Relaxed structures: amorphous SiO2/HfO2 with an oxide layer of 75% Pb and 25% Nb

Each slab has the added oxide between SiO2 below and HfO2 above. Learned potentials melted, quenched and relaxed it. DFT then relaxed only its middle, for up to 12 steps.

A slab (Hf24Nb2O107Pb6Si24), relaxed in r2SCAN:
163
Lattice="10.5 0 0 0 10.5 0 0 0 30" pbc="T T F"
O 8.869 8.301 5.41
O 10.175 5.834 5.531
O 0.759 0.532 5.667
O 0.396 3.266 5.713
O 6.502 7.397 5.657
O 6.655 10.052 5.66
O 6.299 2.237 5.796
O 8.28 4 5.811
O 0.887 8.255 5.971
Si 10.03 7.358 6.098
Si 7.415 8.677 6.054
Si 9.808 4.388 6.205
O 5.803 4.938 6.209
Si 6.811 3.659 6.403
Si 0.844 1.93 6.518
Si 6.358 0.833 6.641
Si 0.954 9.727 6.653
Si 6.037 6.415 6.852
O 2.39 1.992 7.081
O 2.43 9.941 7.321
O 4.859 0.7 7.357
O 7.738 0.859 7.54
O 4.779 7.23 7.494
O 10.222 1.77 7.717
O 9.678 7.114 7.661
O 7.6 8.695 7.696
O 10.159 9.803 7.675
Si 3.263 0.778 7.791
O 9.866 4.404 7.82
O 6.827 3.411 7.999
O 7.197 6.24 8.011
Si 9.21 0.554 8.187
Si 8.287 7.394 8.429
O 2.878 5.903 8.561
O 4.265 3.652 8.818
Si 3.914 7.117 8.837
O 1.517 3.785 9.134
Si 5.819 3.304 9.326
Si 10.451 4.202 9.317
Si 2.952 4.466 9.325
O 3.103 8.408 9.327
O 3.175 0.852 9.366
O 9.301 0.536 9.796
O 5.897 1.813 9.951
O 8.581 7.577 10.007
O 4.815 6.7 10.121
O 9.725 3.071 10.235
O 10.286 5.567 10.189
O 0.698 8.027 10.206
O 6.189 4.296 10.583
Si 10.017 7.065 10.743
Si 2.191 8.391 10.672
Si 10.101 1.579 10.784
Si 2.639 0.799 10.879
O 1.225 1.571 10.886
O 3.153 4.786 10.919
O 5.757 9.823 11.005
Si 5.51 0.886 11.259
Si 3.888 6.157 11.366
O 2.268 9.809 11.391
O 3.95 1.287 11.699
O 2.78 7.276 11.722
Si 6.253 4.873 12.116
Pb 7.159 8.427 12.059
O 9.53 1.121 12.214
O 7.535 5.785 12.348
O 9.822 7.293 12.301
O 6.463 1.297 12.518
O 4.977 5.881 12.494
O 5.971 3.746 13.251
O 8.324 2.888 13.644
Si 9.606 1.84 13.689
Si 6.761 2.39 13.667
Pb 9.31 5.614 13.751
O 0.47 2.585 13.919
O 9.112 0.706 14.79
O 8.214 7.518 14.992
O 6.486 1.783 15.123
Pb 9.913 9.044 15.214
Pb 4.144 5.138 15.318
O 4.071 3.003 15.468
Pb 1.744 2.456 15.906
O 3.185 0.654 16.361
Hf 8.012 1.315 16.605
O 6.082 5.352 16.583
O 9.471 5.584 16.634
Hf 4.88 1.639 16.711
Hf 7.726 6.494 16.678
O 6.351 0.017 16.951
O 9.32 2.759 16.979
O 2.585 4.757 16.954
O 9.207 10.01 17.115
O 6.63 2.702 17.51
Pb 2.657 9.686 18.024
Hf 9.792 4.277 18.15
O 7.386 7.788 18.073
O 4.206 3.012 18.324
O 1.105 3.145 18.445
Hf 5.965 4.331 18.457
O 0.819 0.501 18.721
O 4.567 0.452 18.698
O 8.038 0.873 18.743
O 7.856 5.235 18.674
Nb 2.564 4.518 18.788
O 0.896 5.608 18.786
O 4.304 5.587 18.806
Hf 6.433 9.902 18.899
O 0.082 8.374 18.979
Nb 9.66 9.978 19.002
O 5.529 8.389 19.75
O 9.493 3.206 19.964
Hf 7.758 7.01 20.04
O 2.639 8.156 19.984
O 8.2 9.07 19.974
Hf 0.978 1.947 20.154
Hf 4.333 1.856 20.164
O 6.151 3.189 20.187
Hf 0.953 7.022 20.218
Hf 7.851 2.126 20.324
O 2.705 3.187 20.32
Hf 4.268 7.017 20.276
O 6.198 0.638 20.661
O 2.628 0.728 20.688
O 9.703 0.681 20.684
O 2.558 5.734 20.697
O 6.146 5.976 20.691
O 9.541 6.27 20.666
O 0.859 1.847 22.333
O 4.363 1.842 22.332
O 7.868 1.845 22.336
O 0.863 7.097 22.345
O 4.365 7.092 22.341
O 7.871 7.095 22.34
O 0.867 4.57 22.54
O 4.363 4.566 22.53
O 7.868 4.569 22.535
O 0.867 9.817 22.532
O 4.368 9.815 22.526
O 7.871 9.817 22.53
Hf 2.618 0.432 22.812
Hf 6.119 0.433 22.816
Hf 9.618 0.436 22.818
Hf 2.616 5.684 22.828
Hf 6.115 5.683 22.821
Hf 9.617 5.686 22.829
Hf 0.865 3.094 23.922
Hf 4.364 3.094 23.918
Hf 7.865 3.097 23.922
Hf 4.369 8.348 23.922
Hf 7.87 8.349 23.923
Hf 0.868 8.351 23.927
O 2.613 1.801 24.283
O 6.115 1.801 24.288
O 9.615 1.804 24.293
O 6.112 4.243 24.345
O 2.618 7.055 24.299
O 6.12 7.053 24.293
O 9.617 7.056 24.302
O 2.621 9.498 24.346
O 6.119 9.495 24.344
O 2.617 4.243 24.355
O 9.615 4.245 24.355
O 9.619 9.5 24.35

A slab (Hf24Nb2O107Pb6Si24), relaxed in r2SCAN:
163
Lattice="10.5 0 0 0 10.5 0 0 0 30" pbc="T T F"
O 4.819 0.511 5.415
O 2.461 5.691 5.579
O 5.513 8.206 5.567
O 2.208 0.648 5.743
O 7.657 6.452 5.72
O 1.726 8.403 5.682
O 7.354 10.024 5.683
O 10.147 10.12 5.655
O 3.628 3.132 5.769
O 5.112 5.533 5.756
O 10.402 6.494 5.949
Si 5.764 9.775 6.01
Si 3.611 1.467 6.092
Si 3.704 4.766 6.182
Si 6.106 6.777 6.159
Si 1.471 6.856 6.217
Si 1.202 9.896 6.162
Si 8.765 9.824 6.5
Si 8.962 6.721 6.691
O 8.879 8.307 7.096
O 5.441 9.821 7.617
O 8.666 0.412 7.689
O 3.866 1.414 7.692
O 8.414 3.063 7.837
O 3.632 4.993 7.802
O 1.766 6.825 7.826
O 6.324 6.992 7.764
O 1.096 9.805 7.766
O 8.94 5.704 7.971
Si 5.03 0.634 8.509
Si 7.987 1.631 8.486
O 6.371 1.542 8.559
Si 3.048 6.274 8.647
Si 8.961 4.293 8.767
O 4.09 7.516 8.845
O 0.04 3.918 9.128
Si 5.699 7.512 9.144
Si 0.878 10.16 9.304
O 0.993 1.269 9.47
O 6.49 8.81 9.739
O 8.724 1.785 9.897
O 9.95 9.638 9.934
O 4.476 0.288 10.002
O 7.801 4.463 9.951
Si 0.75 2.758 10.137
O 2.784 5.64 10.092
O 1.925 9.179 10.099
O 5.987 6.403 10.28
O 5.001 4.035 10.436
O 2.298 3.184 10.522
Si 6.406 4.893 10.684
Si 3.42 4.317 10.821
Si 6.883 9.468 11.179
O 7.32 0.502 11.293
Si 8.726 1.549 11.508
O 10.331 2.548 11.465
Si 9.675 9.429 11.519
Si 4.41 0.138 11.658
O 8.237 8.642 11.716
Si 2.03 8.818 11.68
O 5.498 9.409 12.041
O 2.571 7.392 12.228
O 0.457 8.709 12.21
O 2.98 10.019 12.21
O 9.605 0.345 12.273
O 0.394 5.016 12.33
O 6.728 5.007 12.275
O 4.718 1.506 12.399
O 3.401 4.769 12.398
O 8.164 2.501 12.713
Nb 1.773 5.822 13.103
Pb 8.713 6.185 13.11
Pb 5.201 5.976 13.543
Pb 10.189 2.923 13.818
Pb 6.235 1.91 13.908
O 0.721 6.723 14.395
O 5.291 3.987 14.563
O 8.805 4.581 14.662
O 2.259 4.765 14.761
O 7.838 6.845 15.325
Pb 0.307 9.083 15.497
O 3.164 2.068 15.775
Hf 3.882 3.928 15.869
Hf 1.437 6.002 16.249
O 2.298 7.99 16.222
O 5.169 8.048 16.302
Nb 8.727 5.327 16.445
O 1.009 0.543 16.614
O 0.029 4.388 16.6
O 3.547 5.972 16.598
Hf 7.184 8.146 16.811
O 10.142 6.883 16.922
Si 3.744 7.609 16.944
O 8.839 9.495 16.944
Si 2.432 1.253 16.97
O 7.694 4.057 17.245
O 4.853 4.014 17.524
O 3.403 0.214 17.738
O 6.419 1.326 17.722
O 7.614 6.575 17.911
O 2.075 2.436 18.099
Hf 10.021 0.13 18.276
O 1.533 5.597 18.317
O 9.77 2.095 18.402
O 6.442 9.102 18.41
Hf 6.239 3.106 18.473
O 0.753 8.894 18.501
Hf 0.363 3.664 18.594
O 3.583 7.959 18.55
Hf 5.228 0.207 18.846
Hf 0.078 7.018 18.991
O 9.55 5.099 19.189
O 4.631 2.222 19.478
Hf 2.352 9.117 19.837
O 9.072 10.214 19.841
Pb 3.298 5.578 19.865
Hf 7.747 5.771 19.999
O 1.263 0.373 20.149
Hf 2.753 1.825 20.055
O 9.046 7.446 20.148
Hf 7.59 9.022 20.112
O 6.675 4.086 20.201
O 1.49 3.569 20.344
O 3.748 10.472 20.296
O 1.509 7.286 20.437
O 6.389 0.104 20.506
O 6.46 7.217 20.5
O 2.491 2.003 22.107
O 7.744 2.003 22.125
O 2.487 5.501 22.107
O 7.739 5.506 22.124
O 2.493 9.016 22.108
O 7.748 9.013 22.125
O 5.218 2.005 22.317
O 10.462 2.003 22.311
O 5.213 5.507 22.311
O 10.459 5.502 22.308
O 5.219 9.008 22.316
O 10.465 9.005 22.313
Hf 1.079 0.255 22.593
Hf 6.333 0.256 22.61
Hf 1.075 3.753 22.591
Hf 6.329 3.755 22.607
Hf 1.074 7.254 22.59
Hf 6.328 7.256 22.608
Hf 3.739 2.004 23.698
Hf 8.996 2.001 23.708
Hf 3.737 5.504 23.695
Hf 8.993 5.501 23.707
Hf 3.741 9.008 23.696
Hf 8.998 9.003 23.708
O 2.448 0.26 24.069
O 4.888 0.255 24.13
O 7.702 0.255 24.087
O 10.145 0.252 24.128
O 2.444 3.756 24.064
O 4.884 3.758 24.125
O 7.698 3.754 24.081
O 10.141 3.752 24.126
O 10.141 7.249 24.123
O 2.445 7.257 24.059
O 4.884 7.255 24.127
O 7.699 7.255 24.081

A slab (Hf24Nb2O107Pb6Si24), relaxed in r2SCAN:
163
Lattice="10.5 0 0 0 10.5 0 0 0 30" pbc="T T F"
O 3.666 2.724 5.533
O 3.032 5.545 5.456
O 1.016 7.548 5.491
O 10.329 9.98 5.681
O 8.821 7.913 5.757
O 4.324 0.111 5.918
O 6.169 8.656 5.881
O 1.853 0.997 6.064
O 6.963 6.157 6.121
Si 2.386 6.914 6.138
O 3.54 8.05 6.119
O 9.912 2.078 6.178
Si 3.625 4.202 6.223
Si 10.304 8.427 6.16
Si 3.38 1.358 6.385
Si 7.364 7.682 6.425
Si 0.332 0.782 6.5
Si 4.714 9.126 6.462
O 7.902 3.769 6.609
O 5.187 4.408 6.59
O 10.488 4.592 6.901
Si 9.413 3.357 7.045
Si 6.7 4.818 6.967
O 2.556 3.998 7.446
O 1.871 6.428 7.622
O 10.494 8.426 7.79
Si 1.29 4.928 7.858
O 3.558 1.579 7.992
O 7.48 7.823 8.024
O 0.295 0.471 8.103
O 4.841 9.188 8.064
O 9.469 2.91 8.606
O 6.757 5.049 8.578
Si 10.331 9.633 8.879
O 4.723 3.605 9.206
Si 3.864 2.219 9.425
O 0.822 4.657 9.368
Si 7.52 8.761 9.352
Si 5.021 9.966 9.499
O 6.616 10.081 9.463
O 8.924 9.499 9.579
Si 6.133 4.189 9.829
Si 10.031 3.774 9.883
O 4.583 0.923 10.058
O 0.902 9.241 10.067
O 2.611 2.609 10.361
O 7.054 7.777 10.512
O 4.381 8.907 10.5
O 9.046 4.859 10.586
O 6.714 2.951 10.709
O 5.952 5.389 10.899
O 0.047 2.708 10.959
O 10.247 7.134 11.238
Si 0.952 8.23 11.344
O 2.45 7.551 11.52
Si 1.517 2.442 11.572
Si 6.504 6.756 11.6
Si 9.343 5.892 11.834
Si 3.9 8.297 11.893
Pb 3.623 4.909 11.971
O 1.554 0.94 12.125
Si 6.412 2.657 12.345
O 5.062 7.169 12.281
O 7.878 6.394 12.42
O 6.229 1.063 12.726
O 4.958 3.297 12.725
O 1.887 3.483 12.749
O 0.725 9.033 12.729
O 10.204 5.21 12.987
O 3.7 9.342 13.054
O 7.644 3.234 13.172
Si 0.768 0.082 13.275
O 6.683 9.03 13.355
O 9.721 0.451 13.471
Si 6.301 10.47 13.923
Pb 8.742 8.748 14.239
Nb 1.149 5.214 14.327
O 3.196 5.318 14.347
Pb 3.408 2.152 14.42
O 1.622 0.199 14.643
Pb 8.864 2.276 14.664
O 7.548 0.246 15.03
O 5.118 0.228 15.092
O 0.881 6.78 15.061
Pb 3.135 9.142 15.12
O 0.732 3.923 15.498
O 6.056 5.96 16.104
Hf 4.166 5.322 16.159
O 3.685 3.341 16.358
O 6.441 8.695 16.488
O 7.048 2.235 16.61
O 8.829 7.661 16.722
Hf 6.449 0.264 16.848
O 3.253 6.827 16.986
Nb 7.009 7.171 17.268
Pb 10.471 2.931 17.605
O 1.829 1.556 17.842
O 7.929 5.05 17.944
O 8.296 10.252 17.933
O 4.666 9.865 17.957
Hf 6.694 3.391 18.145
O 1.695 4.284 18.216
O 4.851 4.522 18.166
O 1.401 9.152 18.209
Hf 9.789 8.452 18.338
O 5.201 1.859 18.428
Hf 3.258 2.928 18.404
Hf 3.335 8.306 18.351
O 5.459 7.228 18.644
O 10.478 6.725 19.077
O 8.044 7.512 19.114
O 7.71 2.341 19.402
Hf 1.454 0.393 19.542
O 10.338 1.518 19.627
Hf 1.434 5.497 19.749
Hf 8.575 5.67 19.727
O 3.014 6.852 19.722
Hf 4.81 0.36 19.767
Hf 8.505 0.596 19.782
Hf 4.814 5.728 19.795
O 3.125 1.583 19.976
O 10.048 9.539 20.122
O 3.251 4.328 20.225
O 10.17 4.479 20.243
O 6.657 4.773 20.198
O 3.245 9.532 20.165
O 6.653 10.109 20.228
O 1.421 0.369 21.878
O 4.928 0.37 21.872
O 8.431 0.365 21.881
O 1.417 5.616 21.878
O 4.926 5.615 21.874
O 8.422 5.615 21.878
O 1.421 3.091 22.066
O 4.924 3.094 22.067
O 8.422 3.087 22.067
O 1.425 8.344 22.069
O 4.929 8.346 22.058
O 8.431 8.341 22.069
Hf 3.172 4.212 22.359
Hf 6.675 4.212 22.361
Hf 10.17 4.21 22.359
Hf 3.178 9.463 22.356
Hf 6.682 9.463 22.356
Hf 10.178 9.464 22.367
Hf 1.423 1.627 23.459
Hf 4.925 1.628 23.456
Hf 8.424 1.627 23.462
Hf 1.422 6.878 23.458
Hf 4.925 6.88 23.451
Hf 8.424 6.875 23.459
O 3.18 0.339 23.823
O 6.676 0.34 23.825
O 10.178 0.338 23.838
O 3.173 5.591 23.824
O 6.675 5.59 23.83
O 10.172 5.586 23.83
O 3.173 2.78 23.887
O 6.673 2.781 23.891
O 10.172 2.779 23.887
O 3.179 8.03 23.881
O 6.673 8.031 23.881
O 10.175 8.028 23.894

A slab (Hf24Nb2O107Pb6Si24), relaxed in r2SCAN:
163
Lattice="10.5 0 0 0 10.5 0 0 0 30" pbc="T T F"
O 9.397 2.346 5.378
O 0.727 4.237 5.412
O 8.346 4.826 5.385
O 1.41 1.772 5.848
Si 9.644 3.925 5.78
O 10.32 10.194 5.869
O 6.551 6.678 5.992
O 3.377 3.662 6.056
Si 10.37 1.303 6.164
Si 1.814 3.294 6.258
O 2.364 9.515 6.373
Si 7.235 5.285 6.502
O 6.019 4.172 6.647
O 4.699 8.564 6.597
Si 0.819 9.331 6.824
O 4.219 6.012 6.917
Si 4.443 4.417 7.039
Si 5.361 7.169 6.984
O 0.429 7.787 7.152
O 9.6 4.135 7.367
Si 3.451 9.07 7.501
O 9.992 1.498 7.746
O 1.483 3.366 7.856
O 7.773 5.666 8.011
O 2.749 7.837 8.339
O 0.869 9.965 8.324
Si 0.24 4.218 8.486
Si 1.226 7.245 8.501
O 5.928 7.349 8.512
O 4.053 10.207 8.504
O 4.112 3.984 8.564
O 0.948 5.666 8.597
Si 10.428 0.563 8.999
Si 7.197 6.678 9.225
O 5.794 1.4 9.392
O 9.281 10.098 9.618
Si 4.94 0.146 9.78
Pb 6.928 3.146 9.772
O 8.276 7.741 9.791
O 10.029 3.853 9.869
O 0.686 7.825 9.867
O 0.398 1.472 10.23
Si 3.818 4.203 10.167
O 3.526 5.814 10.351
O 5.9 9.479 10.382
O 6.638 5.927 10.565
O 2.463 3.486 10.734
Si 8.876 8.969 10.691
O 3.853 0.401 11.021
Si 10.021 2.635 10.965
O 5.045 3.611 11.037
O 8.528 2.347 11.448
Si 0.951 8.129 11.411
O 3.858 8.307 11.488
O 1.607 9.587 11.606
Si 3.469 6.736 11.681
O 9.885 8.244 11.823
O 8.011 9.82 11.756
Si 6.438 9.432 11.928
Si 3.214 9.737 11.955
O 1.855 6.947 12.074
O 0.35 3.174 12.247
Si 6.294 6.303 12.165
Si 1.986 3.234 12.286
O 6.555 7.882 12.401
Pb 9.578 5.638 12.613
O 4.7 6.126 12.58
O 5.806 10.454 12.948
O 2.595 1.942 12.986
Pb 4.85 2.107 13.058
O 2.349 4.583 13.126
O 7.327 5.483 13.066
O 10.396 0.631 13.606
O 3.167 9.926 13.553
Pb 8.377 1.379 13.757
Nb 1.37 10.311 14.311
O 0.779 8.579 14.554
O 9.84 6.043 14.692
Si 2.358 4.662 14.772
O 3.768 3.917 15.185
O 2.312 6.215 15.225
O 1.176 3.671 15.265
O 6.422 3.783 15.402
Pb 7.692 6.275 15.592
O 1.593 0.34 16.027
O 8.912 2.379 15.994
Si 5.046 4.279 16.098
Nb 0.369 7.239 16.068
Pb 3.684 7.672 16.42
O 9.264 7.76 16.616
O 4.935 5.788 16.669
Hf 10.417 3.51 16.758
O 8.637 4.701 17.069
O 1.457 8.415 17.128
Hf 7.316 2.924 17.174
O 0.715 5.502 17.154
O 5.241 3.538 17.541
O 0.436 2.009 17.991
Hf 1.479 10.49 18.115
O 6.814 1.358 18.206
O 3.053 1.011 18.579
O 3.251 6.636 18.587
O 6.724 6.232 18.723
Hf 4.825 5.139 18.957
O 7.763 3.53 19.145
Hf 8.655 5.388 19.097
Hf 1.409 5.519 19.082
O 10.172 6.877 19.12
O 2.861 4.104 19.23
O 10.316 10.429 19.31
O 10.372 4.116 19.413
O 1.835 9.061 19.71
O 5.068 8.747 19.778
Hf 10.228 1.978 19.973
Hf 6.652 2.012 20.09
Hf 3.401 2.254 20.091
O 5.177 3.515 20.091
O 8.309 8.814 20.138
Hf 6.696 7.693 20.231
Hf 3.361 7.9 20.26
Hf 10.231 8.52 20.254
O 4.952 1.07 20.703
O 8.476 1.336 20.712
O 1.511 1.55 20.701
O 4.914 6.321 20.684
O 8.232 6.209 20.803
O 1.661 6.544 20.754
O 3.228 2.416 22.326
O 6.729 2.417 22.327
O 10.223 2.419 22.329
O 3.228 7.667 22.338
O 6.729 7.669 22.34
O 10.221 7.671 22.341
O 3.231 5.142 22.53
O 6.732 5.142 22.532
O 10.231 5.144 22.534
O 3.23 10.389 22.524
O 6.731 10.389 22.527
O 10.229 10.391 22.527
Hf 1.48 1.005 22.81
Hf 4.982 1.004 22.81
Hf 8.479 1.007 22.812
Hf 1.48 6.257 22.824
Hf 4.982 6.256 22.823
Hf 8.48 6.26 22.827
Hf 3.231 3.667 23.913
Hf 6.731 3.666 23.915
Hf 10.23 3.668 23.916
Hf 3.23 8.922 23.919
Hf 6.73 8.922 23.921
Hf 10.229 8.924 23.922
O 1.479 2.374 24.28
O 4.98 2.373 24.282
O 8.479 2.374 24.287
O 1.484 4.814 24.346
O 4.981 4.813 24.345
O 8.482 4.815 24.348
O 1.477 7.628 24.294
O 4.979 7.627 24.295
O 8.477 7.628 24.302
O 1.481 10.069 24.341
O 4.979 10.069 24.341
O 8.48 10.071 24.344

A slab (Hf24Nb2O107Pb6Si24), relaxed in r2SCAN:
163
Lattice="10.5 0 0 0 10.5 0 0 0 30" pbc="T T F"
O 6.332 1.3 5.337
O 9.19 0.723 5.357
O 3.861 0.31 5.5
O 1.359 10.039 5.583
O 3.289 8.157 5.763
O 3.444 5.372 5.916
Si 7.74 1.018 6.111
Si 2.856 9.693 6.146
Si 10.483 0.13 6.228
Si 4.929 1.329 6.19
O 4.402 2.863 6.27
Si 3.821 6.833 6.543
O 5.456 6.79 6.56
O 7.414 4.981 6.83
O 1.947 3.514 6.915
Si 3.469 4.04 6.866
O 8.003 7.577 6.926
O 7.447 10.14 6.893
O 0.426 1.409 7.098
O 7.867 2.301 7.098
O 9.841 3.925 7.064
O 9.927 9.384 7.102
Si 6.879 6.454 7.254
Si 0.567 2.962 7.49
Si 8.284 3.799 7.525
Si 8.409 9.022 7.531
O 5.157 0.792 7.724
O 3.045 9.826 7.776
O 3.082 6.84 8.021
O 3.98 4.497 8.371
O 5.314 8.679 8.544
Si 4.472 10.071 8.55
O 6.716 6.516 8.874
O 0.556 2.949 9.108
O 8.104 3.951 9.117
O 8.279 9.181 9.123
Si 3.323 5.734 9.165
Si 5.647 7.464 9.622
O 2.02 5.184 9.923
O 4.218 0.071 10.046
O 4.479 6.404 10.114
Si 0.872 4.054 10.32
Si 8.095 8.561 10.587
O 9.294 7.524 10.881
O 6.568 7.961 10.86
Pb 7.075 3.961 10.954
O 10.192 5.001 10.956
O 1.932 0.094 11.315
O 7.432 1.845 11.351
O 3.48 8.416 11.4
Si 3.453 9.997 11.36
O 1.46 3.211 11.565
O 9.885 0.898 11.655
O 8.008 9.695 11.737
Si 9.728 6.281 11.895
Si 8.319 0.78 12.09
Si 0.701 0.267 12.334
O 4.264 0.132 12.633
O 8.407 5.947 12.736
Pb 3.599 6.668 12.719
O 0.501 6.823 12.832
Si 1.781 2.779 13.078
O 0.334 9.389 13.064
O 3.394 2.598 13.197
O 1.136 1.346 13.467
O 8.117 0.767 13.725
Pb 7.483 7.978 13.677
Si 4.207 1.312 13.753
O 5.243 7.733 13.825
Si 0.842 8.075 13.866
O 5.691 1.816 14.135
O 1.2 3.817 14.171
O 2.446 8.165 14.234
Si 6.877 0.9 14.815
O 3.587 0.446 15.007
O 6.211 9.908 15.033
Hf 4.367 9.008 15.144
O 10.421 8.031 15.202
O 2.817 5.232 15.568
Si 1.869 3.91 15.662
O 2.763 2.613 15.948
O 7.455 1.587 16.131
O 4.545 7.371 16.382
Pb 9.581 1.47 16.578
Pb 6.709 6.363 16.753
O 0.837 4.067 16.882
O 1.46 10.177 16.985
Hf 3.027 1.001 17.065
Nb 3.268 6.186 17.15
Hf 0.316 8.625 17.067
O 5.08 4.985 17.162
O 1.653 7.09 17.234
O 4.267 9.803 17.2
O 9.077 9.807 17.394
O 4.311 2.097 18.429
O 1.89 1.885 18.572
O 3.045 4.761 18.636
O 6.604 7.785 18.665
Hf 5.177 3.909 18.814
O 7.041 5.193 18.801
O 9.805 2.634 18.86
O 6.951 2.752 18.914
Hf 1.083 3.797 18.889
O 9.909 5.153 18.877
O 3.626 7.316 18.857
O 9.951 7.964 18.855
Hf 4.696 9.051 19.044
Hf 8.169 9.141 19.084
O 6.303 10.25 19.405
Nb 8.476 3.988 19.512
O 3.408 10.263 19.913
O 8.556 0.221 20.241
Hf 3.25 1.662 20.23
Pb 0.217 0.652 20.371
Hf 6.858 1.39 20.409
O 1.335 5.278 20.406
O 4.971 5.268 20.392
Hf 6.639 6.541 20.438
Hf 10.249 6.628 20.387
Hf 3.066 6.315 20.483
O 5.035 2.497 20.839
O 8.339 7.915 20.812
O 1.589 2.713 20.856
O 8.444 5.361 20.875
O 1.487 7.725 20.89
O 5.063 7.899 20.892
O 8.353 2.742 20.971
O 3.227 1.449 22.532
O 6.729 1.448 22.531
O 10.23 1.448 22.53
O 3.228 6.698 22.535
O 6.726 6.7 22.535
O 10.231 6.699 22.534
O 3.228 3.97 22.727
O 6.729 3.97 22.726
O 10.227 3.97 22.723
O 3.231 9.222 22.724
O 6.727 9.22 22.729
O 10.228 9.22 22.725
Hf 1.477 2.852 23.016
Hf 4.978 2.853 23.016
Hf 8.478 2.852 23.015
Hf 1.479 8.102 23.018
Hf 4.977 8.101 23.021
Hf 8.478 8.102 23.02
Hf 3.23 0.187 24.113
Hf 6.729 0.185 24.114
Hf 10.229 0.187 24.112
Hf 3.227 5.436 24.116
Hf 6.728 5.436 24.114
Hf 10.229 5.435 24.113
O 1.477 1.476 24.488
O 4.979 1.47 24.483
O 8.478 1.472 24.484
O 1.475 4.285 24.542
O 4.979 4.281 24.545
O 8.479 4.283 24.543
O 1.478 6.726 24.491
O 4.975 6.721 24.491
O 8.478 6.723 24.488
O 1.479 9.536 24.541
O 4.977 9.53 24.55
O 8.479 9.532 24.546

A slab (Hf24Nb2O107Pb6Si24), relaxed in r2SCAN:
163
Lattice="10.5 0 0 0 10.5 0 0 0 30" pbc="T T F"
O 3.067 4.83 5.455
O 4.667 7.1 5.523
O 5.625 4.54 5.575
O 2.52 8.545 5.65
O 5.421 1.825 5.836
O 1.335 2.779 5.865
O 0.708 10.421 5.907
Si 4.436 5.567 5.969
O 0.04 7.7 5.985
O 4.965 9.688 5.968
O 9.241 5.176 6.096
O 7.597 3.036 6.334
Si 4.02 8.399 6.259
O 3.071 0.876 6.356
Si 5.995 3.208 6.44
Si 1.106 8.886 6.368
Si 1.522 1.25 6.47
Si 2.011 4.146 6.497
Si 4.64 0.647 6.601
Si 10.241 6.297 6.763
O 1.077 5.396 6.951
Si 8.636 4.002 7.065
O 4.352 5.691 7.59
O 9.753 3.099 7.806
O 2.792 3.655 7.85
O 3.855 8.33 7.889
O 1.115 1.322 8.015
O 5.402 3.393 7.964
O 1.316 8.785 7.994
O 5.012 0.699 8.186
O 7.817 4.798 8.221
O 9.558 6.74 8.182
Si 4.153 4.334 8.449
Si 10.461 2.067 8.824
Si 2.661 8.774 8.912
Si 8.626 5.834 9.151
O 9.532 0.862 9.428
O 3.131 10.142 9.618
Si 4.446 0.582 9.716
O 4.28 4.789 9.975
O 7.551 6.668 9.978
O 0.608 2.769 10.107
O 2.154 7.863 10.143
O 9.617 5.077 10.183
O 3.898 1.891 10.534
O 1.817 5.089 10.524
O 5.62 0.048 10.664
Si 9.541 0.118 10.877
O 0.17 9.449 11.053
O 8.108 9.994 11.128
Si 3.287 5.091 11.21
Si 0.355 5.274 11.183
Si 1.151 8.192 11.385
Si 7.128 6.893 11.524
O 6.173 8.191 11.496
Si 0.464 2.507 11.692
Si 6.598 9.745 11.653
O 0.404 6.787 11.755
O 9.825 1.361 11.959
Si 3.395 2.229 12.056
O 3.533 6.397 12.11
O 3.41 3.837 12.211
O 6.373 5.632 12.191
O 1.809 1.836 12.263
O 0.204 4.023 12.287
O 8.494 7.24 12.351
O 2.062 8.52 12.688
O 6.562 10.087 13.225
O 4.132 1.555 13.299
Si 3.032 7.35 13.346
O 7.426 3.398 13.523
Nb 6.424 4.787 13.962
Si 8.645 7.199 13.976
O 4.268 8.117 14.017
O 7.037 7.146 14.376
O 4.876 3.962 14.495
O 9.244 5.774 14.501
O 2.244 6.556 14.489
O 9.46 8.42 14.639
Pb 8.268 1.549 14.674
Hf 5.934 8.847 14.74
Pb 1.477 4.64 15.006
Pb 1.4 10.451 15.034
Hf 4.455 1.96 15.261
O 5.075 0.046 15.568
O 6.977 4.919 15.829
O 7.562 9.741 15.963
O 2.721 1.415 16.112
O 9.886 0.474 16.313
O 6.405 2.091 16.283
O 9.18 3.217 16.442
Hf 9.057 5.311 16.47
O 0.853 8.812 16.637
Nb 9.509 9.007 16.625
O 5.527 8.062 16.694
O 0.48 5.415 16.826
O 4.191 3.223 16.998
O 8.402 7.335 16.957
Hf 6.338 0.186 17.224
Pb 3.297 7.386 17.286
Hf 6.04 3.923 17.356
Hf 9.677 1.966 17.926
O 5.051 5.742 18.016
O 7.725 5.327 18.101
Hf 6.639 7.185 18.107
O 4.635 0.665 18.229
O 7.886 1.029 18.285
O 1.099 1.67 18.31
Hf 3.057 1.97 18.297
O 9.269 9.215 18.532
O 6.547 9.106 18.914
O 3.724 8.553 19.096
O 9.352 3.38 19.293
O 6.223 3.638 19.332
O 3.311 3.513 19.48
Pb 1.023 4.866 19.625
Pb 1.085 9.799 19.687
Hf 4.624 10.034 19.935
Hf 8.092 10.266 19.902
Hf 8.072 4.69 19.986
Hf 4.553 4.984 19.951
O 2.982 0.731 20.219
O 9.79 0.712 20.342
O 6.392 6.195 20.291
O 9.603 5.976 20.371
O 2.97 6.088 20.374
O 6.341 0.639 20.471
O 1.087 4.817 22.032
O 4.585 4.815 22.034
O 8.084 4.816 22.032
O 1.086 10.067 22.03
O 4.585 10.065 22.031
O 8.086 10.066 22.029
O 1.087 2.094 22.225
O 4.587 2.093 22.226
O 8.086 2.093 22.224
O 1.087 7.343 22.226
O 4.586 7.342 22.229
O 8.087 7.343 22.224
Hf 2.836 0.98 22.515
Hf 6.336 0.98 22.514
Hf 9.837 0.981 22.514
Hf 2.835 6.229 22.517
Hf 6.336 6.229 22.517
Hf 9.837 6.23 22.516
Hf 1.087 3.565 23.615
Hf 4.587 3.565 23.616
Hf 8.086 3.565 23.615
Hf 1.087 8.817 23.615
Hf 4.588 8.815 23.616
Hf 8.087 8.816 23.613
O 2.837 2.418 24.04
O 6.337 2.42 24.039
O 9.836 2.418 24.038
O 2.834 4.86 23.992
O 6.336 4.861 23.991
O 9.836 4.859 23.988
O 2.836 7.669 24.041
O 6.338 7.671 24.039
O 9.837 7.669 24.04
O 2.834 10.11 23.989
O 6.337 10.111 23.988
O 9.835 10.11 23.986
